Relaxed surfaces of RuRe2O6 (P42/mnm)

Miller indices refer to the conventional cell with roughly a = 4.8 Å, c = 8.7 Å. A slab's termination, or an adsorbate's site, needn't be the most stable one. Unless it was free, the lattice is the bulk crystal's, which may come from another functional.

A (103) slab (60 O, 20 Re and 10 Ru atoms), relaxed in r2SCAN:
90
Lattice="4.7952 0 0 0 16.6296 0 0 0 25.6204" pbc="T T F"
O 3.811 1.285 7.282
O 3.629 6.707 7.304
O 3.382 9.6 7.282
O 3.564 15.022 7.304
O 3.462 3.976 7.369
O 3.731 12.291 7.369
Ru 4.695 8.269 7.943
Ru 2.498 16.584 7.943
Re 4.664 2.676 8.047
Re 2.529 10.99 8.047
Re 2.559 5.498 8.102
Re 4.633 13.813 8.102
O 1.072 4.203 8.51
O 1.325 12.518 8.51
O 1.339 1.495 8.648
O 1.295 6.972 8.61
O 1.058 9.81 8.648
O 1.103 15.287 8.61
O 3.792 2.282 9.666
O 3.412 5.076 9.744
O 3.401 10.597 9.666
O 3.78 13.391 9.744
O 3.683 7.891 9.787
O 3.51 16.206 9.787
Re 2.386 1.078 10.243
Re 0.012 9.393 10.243
Ru 0.069 3.875 10.304
Re 2.336 6.682 10.278
Ru 2.328 12.19 10.304
Re 0.062 14.997 10.278
O 1.379 8.242 11.009
O 1.019 16.557 11.009
O 1.532 2.676 11.055
O 0.957 5.539 11.053
O 0.866 10.991 11.055
O 1.441 13.854 11.053
O 3.254 1.185 12.048
O 3.302 6.643 12.049
O 3.939 9.5 12.048
O 3.891 14.957 12.049
O 3.892 3.919 12.149
O 3.3 12.233 12.149
Ru 0 0.038 12.811
Re 2.391 2.804 12.821
Re 4.789 5.586 12.801
Ru 2.398 8.353 12.811
Re 0.007 11.119 12.821
Re 2.404 13.901 12.801
O 1.495 4.472 13.472
O 0.903 12.786 13.472
O 0.905 1.748 13.573
O 0.856 7.206 13.574
O 1.493 10.063 13.573
O 1.541 15.521 13.574
O 3.777 0.148 14.613
O 3.354 2.851 14.568
O 3.93 5.715 14.566
O 3.416 8.463 14.613
O 3.838 11.166 14.568
O 3.263 14.03 14.566
Re 4.733 1.708 15.344
Ru 2.467 4.515 15.318
Re 2.46 10.023 15.344
Ru 4.726 12.83 15.318
Re 4.783 7.312 15.379
Re 2.41 15.627 15.379
O 1.286 0.499 15.834
O 1.112 8.814 15.834
O 1.014 3.314 15.878
O 1.383 11.629 15.878
O 1.394 6.108 15.955
O 1.004 14.423 15.955
O 3.692 1.419 17.012
O 3.737 6.896 16.973
O 3.5 9.733 17.012
O 3.456 15.21 16.973
O 3.47 4.187 17.111
O 3.723 12.502 17.111
Re 0.162 2.892 17.52
Re 2.236 11.207 17.52
Re 2.266 5.715 17.574
Re 0.131 14.03 17.574
Ru 2.298 0.122 17.678
Ru 0.1 8.437 17.678
O 1.232 1.683 18.318
O 1.064 4.415 18.253
O 1.413 7.105 18.339
O 1.166 9.998 18.318
O 1.334 12.73 18.253
O 0.984 15.42 18.339

A (001) slab (48 O, 16 Re and 8 Ru atoms), relaxed in r2SCAN:
72
Lattice="4.7952 0 0 0 9.5904 0 0 0 31.2053" pbc="T T F"
O 1.373 3.345 7.373
Ru 0 4.795 7.402
O 3.423 6.246 7.373
O 1.023 0.966 8.715
Re 2.203 2.389 8.68
O 3.717 3.646 8.711
O 1.079 5.944 8.711
Re 2.592 7.201 8.68
O 3.772 8.624 8.715
Re 0 4.795 9.866
O 3.442 1.348 9.961
O 1.402 3.498 9.972
O 3.393 6.093 9.972
O 1.353 8.243 9.961
Re 0 0 10.09
O 1.026 1.089 11.385
Ru 2.439 2.462 11.356
O 3.931 3.902 11.417
O 0.864 5.688 11.417
Ru 2.357 7.128 11.356
O 3.769 8.501 11.385
Re 0 0 12.664
O 3.375 1.382 12.823
O 1.42 8.208 12.823
O 1.427 3.389 12.915
Re 0 4.795 12.949
O 3.368 6.202 12.915
O 0.96 0.959 14.186
O 3.75 3.687 14.173
O 1.045 5.903 14.173
O 3.836 8.631 14.186
Re 2.372 2.332 14.303
Re 2.423 7.258 14.303
Ru 0 4.795 15.498
O 3.416 1.346 15.63
O 1.379 3.45 15.574
O 3.416 6.141 15.574
O 1.379 8.245 15.63
Ru 0 0 15.706
Re 2.423 2.463 16.901
Re 2.373 7.128 16.901
O 1.045 1.108 17.031
O 3.836 3.836 17.018
O 0.96 5.754 17.018
O 3.75 8.482 17.031
Re 0 0 18.255
O 3.368 1.406 18.289
O 1.427 8.184 18.289
O 1.42 3.413 18.381
O 3.375 6.177 18.381
Re 0 4.795 18.54
O 0.865 0.893 19.787
Ru 2.357 2.333 19.848
O 3.769 3.706 19.818
O 1.026 5.885 19.818
Ru 2.439 7.257 19.848
O 3.931 8.697 19.787
Re 0 4.795 21.113
O 3.393 1.297 21.232
O 1.353 3.447 21.243
O 3.442 6.143 21.243
O 1.402 8.293 21.232
Re 0 0 21.338
O 1.079 1.149 22.493
Re 2.592 2.406 22.524
O 3.772 3.829 22.489
O 1.023 5.761 22.489
Re 2.203 7.185 22.524
O 3.716 8.442 22.493
Ru 0 0 23.802
O 3.423 1.451 23.831
O 1.372 8.14 23.831

A (102) slab (48 O, 16 Re and 8 Ru atoms, net moment 0.3 μB), relaxed in r2SCAN with the first 26 atoms held:
72
Lattice="4.7952 0 0 0 12.7112 0 0 0 27.02" pbc="T T F"
Ru 0 5.475 11.3
O 3.415 1.109 11.484
O 1.018 7.191 11.721
Re 2.398 2.813 11.892
O 3.757 11.048 11.981
O 1.36 4.45 12.192
Re 0 12.685 12.281
O 3.415 8.306 12.451
O 1.018 1.677 12.689
Ru 2.398 10.022 12.873
O 3.777 5.656 13.057
O 1.38 11.738 13.295
Re 0 7.36 13.466
O 3.436 2.883 13.554
O 1.038 8.996 13.765
Re 2.398 4.52 13.854
O 3.777 0.142 14.025
O 1.38 6.224 14.263
Ru 0 1.858 14.447
O 3.415 10.202 14.631
O 1.018 3.574 14.869
Re 2.398 11.906 15.039
O 3.757 7.43 15.128
O 1.36 0.832 15.339
Re 0 9.067 15.428
O 3.415 4.688 15.598
O 2.077 12.616 6.428
O 3.308 10.244 7.325
O 0.875 3.456 7.552
O 3.563 7.399 7.77
Re 2.367 11.717 7.83
Ru 4.594 9.044 8.122
O 3.437 4.778 8.476
O 0.912 10.818 8.496
O 3.755 2.112 8.79
Re 2.499 6.413 8.851
Re 4.789 3.577 8.991
O 1.28 8.02 9.035
O 3.569 12.06 9.258
O 1.003 5.295 9.508
Ru 2.41 0.974 9.568
O 3.74 9.318 9.893
O 1.358 2.653 10.126
Re 0.018 10.971 10.377
O 3.442 6.536 10.47
O 1.068 12.626 10.587
Re 2.346 8.165 10.705
O 3.767 3.768 10.933
O 1.37 9.839 11.119
O 1.075 10.751 15.804
Ru 2.431 6.4 16.081
O 3.741 2.032 16.172
O 1.347 8.062 16.352
Re 4.722 3.67 16.629
O 3.48 11.914 16.756
Re 2.432 0.871 16.944
O 1.106 5.263 16.934
O 3.747 9.131 17.158
O 1.297 2.52 17.348
Ru 0.041 10.778 17.698
O 3.491 6.483 17.876
Re 2.254 8.102 18.012
O 1.122 12.506 18.118
O 3.607 3.774 18.264
Re 0.095 5.292 18.498
O 1.384 9.605 18.481
O 3.387 1.152 18.845
O 1.083 6.928 18.918
Ru 1.812 2.52 19.352
Re 0.31 0.786 19.468
O 0.928 4.256 19.742
O 0.35 0.069 21.001

A (113) slab (60 O, 20 Re and 10 Ru atoms, net moment 2.8 μB), relaxed in r2SCAN with the first 25 atoms held:
90
Lattice="6.7814 0 0 3.3907 13.1557 0 0 0 25.2014" pbc="T T F"
O 6.781 0.22 10.606
O 6.781 9.047 10.63
O 3.391 4.674 10.689
Re 6.781 3.47 11.491
Ru 3.391 7.912 11.56
Re 6.781 12.355 11.63
O 3.391 11.15 12.431
O 3.391 2.448 12.515
O 6.781 6.777 12.491
O 1.923 0.024 12.636
O 4.859 0.024 12.636
Ru 6.781 0.024 12.636
O 1.439 4.374 12.594
O 5.342 4.374 12.594
Re 6.781 8.737 12.566
Re 3.391 4.466 12.705
O 4.83 8.828 12.677
O 8.733 8.828 12.677
O 6.781 2.052 12.84
O 3.391 6.426 12.78
O 6.781 10.754 12.756
Re 3.391 0.848 13.641
Ru 6.781 5.291 13.711
Re 3.391 9.733 13.78
O 6.781 8.529 14.582
O 3.391 2.169 6.971
Ru 6.781 0.056 7.261
Re 3.391 3.635 8.071
O 6.781 12.108 8.146
O 6.781 3.162 8.198
Re 3.391 0.722 8.342
O 1.516 0.881 8.331
O 5.266 0.881 8.331
O 2.105 5.079 8.304
O 4.677 5.079 8.304
Ru 6.781 5.053 8.332
O 3.391 7.682 8.281
O 5.198 9.717 8.364
O 8.365 9.717 8.364
O 3.391 11.623 8.444
Re 3.391 9.579 8.521
O 6.781 6.963 8.71
Ru 6.781 10.508 9.248
Re 6.781 1.689 9.26
Re 3.391 6.18 9.424
O 3.391 0.662 10.284
Ru 3.391 2.668 10.279
O 1.362 2.589 10.404
O 5.42 2.589 10.404
O 6.781 5.041 10.37
O 3.391 9.429 10.397
Re 3.391 11.395 10.394
O 1.931 7.014 10.495
O 4.851 7.014 10.495
O 5.389 11.463 10.474
O 8.174 11.463 10.474
Re 6.781 7.091 10.559
O 3.391 4.163 14.707
Re 3.391 6.107 14.722
O 3.391 13.023 14.702
O 1.99 1.759 14.805
O 4.791 1.759 14.805
O 5.32 6.19 14.776
O 8.243 6.19 14.776
Re 6.781 1.809 14.944
O 6.781 3.778 14.882
O 3.391 8.156 14.902
O 4.696 10.648 14.892
O 8.867 10.648 14.892
Ru 6.781 10.551 14.994
O 6.781 12.559 15
Re 6.781 7.005 15.86
Ru 3.391 2.702 16.041
Re 3.391 11.608 16.139
O 3.391 6.265 16.559
O 6.781 1.546 16.798
Re 6.781 3.571 16.755
O 1.805 3.48 16.916
O 4.976 3.48 16.916
Ru 3.391 8.185 16.922
O 4.87 12.368 16.924
O 8.693 12.368 16.924
Re 6.781 12.514 16.936
O 6.781 5.521 17.003
O 5.496 8.138 16.953
O 8.066 8.138 16.953
O 3.391 1.107 17.146
O 3.391 10.089 17.122
Re 6.781 9.586 17.178
O 6.781 11.038 18.271

A (001) slab (72 O, 24 Re and 12 Ru atoms, net moment 2.7 μB), relaxed in r2SCAN with the first 54 atoms held:
108
Lattice="4.7952 0 0 0 14.3855 0 0 0 31.3495" pbc="T T F"
Re 0 0 11.575
Re 0 4.795 11.575
Re 0 9.59 11.575
O 1.038 1.038 12.876
Ru 2.398 2.398 12.876
O 3.757 3.757 12.876
O 1.038 5.833 12.876
Ru 2.398 7.193 12.876
O 3.757 8.552 12.876
O 1.038 10.628 12.876
Ru 2.398 11.988 12.876
O 3.757 13.348 12.876
Re 0 0 14.176
Re 0 4.795 14.176
Re 0 9.59 14.176
O 3.415 1.38 14.32
O 1.38 3.415 14.32
O 3.415 6.175 14.32
O 1.38 8.211 14.32
O 3.415 10.97 14.32
O 1.38 13.006 14.32
O 1.018 1.018 15.603
O 3.777 3.777 15.603
O 1.018 5.813 15.603
O 3.777 8.573 15.603
O 1.018 10.608 15.603
O 3.777 13.368 15.603
Re 2.398 2.398 15.747
Re 2.398 7.193 15.747
Re 2.398 11.988 15.747
Ru 0 0 17.047
O 3.436 1.36 17.047
O 1.36 3.436 17.047
Ru 0 4.795 17.047
O 3.436 6.155 17.047
O 1.36 8.231 17.047
Ru 0 9.59 17.047
O 3.436 10.95 17.047
O 1.36 13.026 17.047
Re 2.398 2.398 18.347
Re 2.398 7.193 18.347
Re 2.398 11.988 18.347
O 1.018 1.018 18.492
O 3.777 3.777 18.492
O 1.018 5.813 18.492
O 3.777 8.573 18.492
O 1.018 10.608 18.492
O 3.777 13.368 18.492
O 3.415 1.38 19.774
O 1.38 3.415 19.774
O 3.415 6.175 19.774
O 1.38 8.211 19.774
O 3.415 10.97 19.774
O 1.38 13.006 19.774
O 1.309 10.719 7.043
O 3.486 13.256 7.043
Re 2.398 11.988 7.71
Ru 0.308 9.638 8.581
Ru 4.487 14.338 8.581
O 3.195 1.375 8.737
O 1.6 8.215 8.737
O 3.566 10.958 8.724
O 1.229 13.018 8.724
O 1.304 3.396 8.853
Ru 0 4.795 8.911
O 3.491 6.195 8.853
Re 2.312 2.348 9.975
Re 2.483 7.243 9.975
O 0.862 0.95 10.071
O 3.933 8.64 10.071
Re 2.398 11.988 10.134
O 3.675 3.696 10.218
O 1.12 5.894 10.218
O 1.023 10.584 10.157
O 3.773 13.392 10.157
O 3.364 1.32 11.443
O 1.431 8.27 11.443
O 1.327 3.386 11.458
O 3.468 6.204 11.458
O 3.433 10.965 11.458
O 1.362 13.011 11.458
Re 0 4.795 19.76
Re 4.788 0.009 19.895
Re 0.007 9.581 19.895
O 1.046 1.145 21.178
O 3.749 8.445 21.178
O 1.045 10.571 21.248
O 3.75 13.405 21.248
Ru 2.492 2.543 21.308
O 3.977 3.909 21.316
O 0.818 5.681 21.316
Ru 2.303 7.048 21.308
Ru 2.398 11.988 21.281
Re 0.219 0.026 22.442
Re 4.577 9.565 22.442
O 3.529 10.969 22.641
O 1.266 13.007 22.641
O 1.511 3.597 22.855
Re 0 4.795 22.886
O 3.285 5.994 22.855
Re 2.768 2.049 23.498
Re 2.027 7.542 23.498
O 3.646 0.374 23.687
O 1.194 1.116 23.738
O 3.601 8.474 23.738
O 1.15 9.216 23.687
O 3.909 3.396 23.985
O 0.886 6.194 23.985
